Relaxed crystal structures

V4SiS8 (F-43m), relaxed in r2SCAN:
{"group": "F-43m", "cell": {"a": 9.721}, "sites": [["Si", "4a", 0, 0, 0], ["V", "16e", 0.3926, 0.3926, 0.3926], ["S", "16e", 0.1294, 0.1294, 0.1294], ["S", "16e", 0.6269, 0.6269, 0.6269]]}

GaV4S8 (F-43m), relaxed in PBEsol:
{"group": "F-43m", "cell": {"a": 9.507}, "sites": [["Ga", "4a", 0, 0, 0], ["V", "16e", 0.3961, 0.3961, 0.3961], ["S", "16e", 0.1376, 0.1376, 0.1376], ["S", "16e", 0.6305, 0.6305, 0.6305]]}

V4BS8 (F-43m), relaxed in r2SCAN:
{"group": "F-43m", "cell": {"a": 9.409}, "sites": [["B", "4a", 0, 0, 0], ["V", "16e", 0.3924, 0.3924, 0.3924], ["S", "16e", 0.1233, 0.1233, 0.1233], ["S", "16e", 0.6314, 0.6314, 0.6314]]}

Sc4NbS8 (R-3m), relaxed in r2SCAN:
{"group": "R-3m", "cell": {"a": 7.2, "c": 17.915}, "sites": [["Nb", "3a", 0, 0, 0], ["Sc", "9e", 0.5, 0, 0], ["Sc", "3b", 0, 0, 0.5], ["S", "18h", 0.1615, 0.8385, 0.0831], ["S", "6c", 0, 0, 0.256]]}

KV4S8 (P-6m2), relaxed in r2SCAN:
{"group": "P-6m2", "cell": {"a": 6.427, "c": 8.242}, "sites": [["K", "1d", "1/3", "2/3", 0.5], ["V", "1a", 0, 0, 0], ["V", "3j", 0.5007, 0.4993, 0], ["S", "6n", 0.1666, 0.8334, 0.1773], ["S", "2i", "2/3", "1/3", 0.1784]]}

YV4S8 (P63/mmc), relaxed in r2SCAN:
{"group": "P6_3/mmc", "cell": {"a": 6.479, "c": 13.545}, "sites": [["Y", "2a", 0, 0, 0], ["V", "2b", 0, 0, 0.25], ["V", "6h", 0.4921, -0.0158, 0.25], ["S", "4f", "1/3", "2/3", 0.1395], ["S", "12k", 0.8308, 0.6616, 0.1429]]}

Fe4GaS8 (F-43m), relaxed in PBEsol:
{"group": "F-43m", "cell": {"a": 9.25}, "sites": [["Ga", "4a", 0, 0, 0], ["Fe", "16e", 0.3887, 0.3887, 0.3887], ["S", "16e", 0.1407, 0.1407, 0.1407], ["S", "16e", 0.6236, 0.6236, 0.6236]]}

CsFe4S8 (P1), relaxed in r2SCAN:
{"group": "P1", "cell": {"a": 7.033, "b": 7.256, "c": 7.535, "alpha": 104.49, "beta": 90.05, "gamma": 95.69}, "sites": [["Cs", "1a", 0, 0, 0], ["Fe", "1a", 0.3552, 0.5199, 0.6293], ["Fe", "1a", 0.3588, 0.5251, 0.1307], ["Fe", "1a", 0.7561, 0.5162, 0.1308], ["Fe", "1a", 0.7592, 0.5153, 0.6269], ["S", "1a", 0.0603, 0.5665, 0.1406], ["S", "1a", 0.0626, 0.577, 0.6431], ["S", "1a", 0.3875, 0.3303, 0.3326], ["S", "1a", 0.3885, 0.3305, 0.8347], ["S", "1a", 0.5842, 0.7542, 0.6885], ["S", "1a", 0.5873, 0.7597, 0.1853], ["S", "1a", 0.6845, 0.3247, 0.3329], ["S", "1a", 0.6858, 0.3279, 0.8333]]}

Fe4GaS8 (F-43m), relaxed in r2SCAN:
{"group": "F-43m", "cell": {"a": 9.58}, "sites": [["Ga", "4a", 0, 0, 0], ["Fe", "16e", 0.3871, 0.3871, 0.3871], ["S", "16e", 0.1372, 0.1372, 0.1372], ["S", "16e", 0.6186, 0.6186, 0.6186]]}
